Relaxed point defects in AgMg2InSe4 (Pmn21)

Each is one defect in a periodic cell, named by the atoms that it adds and removes. Nearby atoms may have rearranged, and its site needn't be the most stable one. Unless it was free, the lattice is the bulk crystal's, which may come from another functional.

One Ag vacancy (Ag11In12Mg24Se48, charge -1), relaxed in r2SCAN:
95
Lattice="8.5811 7.2986 -6.9513 -8.5811 7.2986 -6.9513 0 14.5973 6.9513" pbc="T T T"
Se -0.001 13.389 -11.25
Mg -2.105 12.21 -10.444
Mg 2.103 12.21 -10.444
Se -2.108 12.13 -7.856
Se 2.109 12.13 -7.856
Se 0.001 15.799 -7.881
Se -2.123 19.419 -7.854
Se 2.125 19.417 -7.855
Se -4.294 8.625 -7.817
Se 4.297 8.625 -7.816
Se -4.287 15.923 -7.834
Se 4.288 15.922 -7.836
Se 0.002 8.505 -7.737
Se 0.001 23.103 -7.735
In 0 13.397 -6.984
Mg -2.086 16.973 -6.995
Mg 2.087 16.971 -6.995
In 0.002 20.616 -6.973
Mg -6.45 9.71 -6.886
Mg -2.139 9.73 -6.949
Mg 2.142 9.731 -6.948
Mg 6.454 9.711 -6.884
Ag -4.283 13.403 -6.933
Ag 4.284 13.403 -6.932
In 0 27.942 -6.866
Se 0 5.955 -4.351
Se -2.174 9.743 -4.372
Se 2.175 9.744 -4.372
Se 0.001 13.261 -4.364
Se 2.172 17.05 -4.395
Se -6.412 17.061 -4.38
Se -2.174 17.051 -4.395
Se 6.41 17.062 -4.38
Se 0.001 20.568 -4.36
Se -2.174 24.368 -4.377
Se 2.171 24.367 -4.375
Se -6.505 9.692 -4.333
Se 6.509 9.692 -4.331
Se -4.299 13.37 -4.262
Se 4.301 13.37 -4.261
Se -4.291 20.688 -4.259
Se 4.291 20.689 -4.259
Se -4.291 6.084 -4.249
Se 4.29 6.084 -4.249
Mg -2.16 4.871 -3.47
Mg 2.16 4.872 -3.471
Ag -0.001 8.48 -3.453
In -4.347 8.587 -3.505
In 4.348 8.587 -3.504
Mg -6.432 12.097 -3.502
Mg 6.435 12.099 -3.5
Mg -2.147 12.161 -3.499
Mg 2.149 12.162 -3.499
In -4.291 15.848 -3.492
Ag -0.004 15.775 -3.466
In 4.289 15.849 -3.493
Mg -6.432 19.472 -3.469
Mg -2.15 19.461 -3.492
Mg 2.151 19.46 -3.492
Mg 6.432 19.473 -3.47
Ag -0.005 23.09 -3.454
In -4.29 23.169 -3.469
In 4.287 23.17 -3.467
Se -2.119 4.819 -0.891
Se 2.121 4.818 -0.893
Se -2.121 12.129 -0.91
Se 2.122 12.129 -0.911
Se -4.292 15.922 -0.882
Se 4.293 15.922 -0.883
Se -6.477 19.439 -0.897
Se -2.122 19.432 -0.909
Se 2.124 19.432 -0.909
Se 6.478 19.438 -0.897
Se 0.001 1.206 -0.792
Se 0.001 8.498 -0.783
Se 0 15.806 -0.794
In 0.001 6.017 0.005
Mg -2.147 9.71 -0.013
Mg 2.149 9.71 -0.012
In 0.001 13.325 -0.014
Ag -4.296 13.401 0.024
Ag 4.296 13.402 0.023
Mg -6.442 17.03 -0.003
Mg -2.141 17.019 -0.009
Mg 2.142 17.019 -0.009
Mg 6.444 17.029 -0.004
In 0.001 20.628 -0.004
Ag -4.299 20.703 0.041
Ag 4.301 20.702 0.041
Se 0.002 5.961 2.608
Se 0 13.266 2.59
Se -2.17 17.055 2.567
Se 2.167 17.055 2.568
Ag -0.002 8.477 3.499
Ag -0.005 15.78 3.513
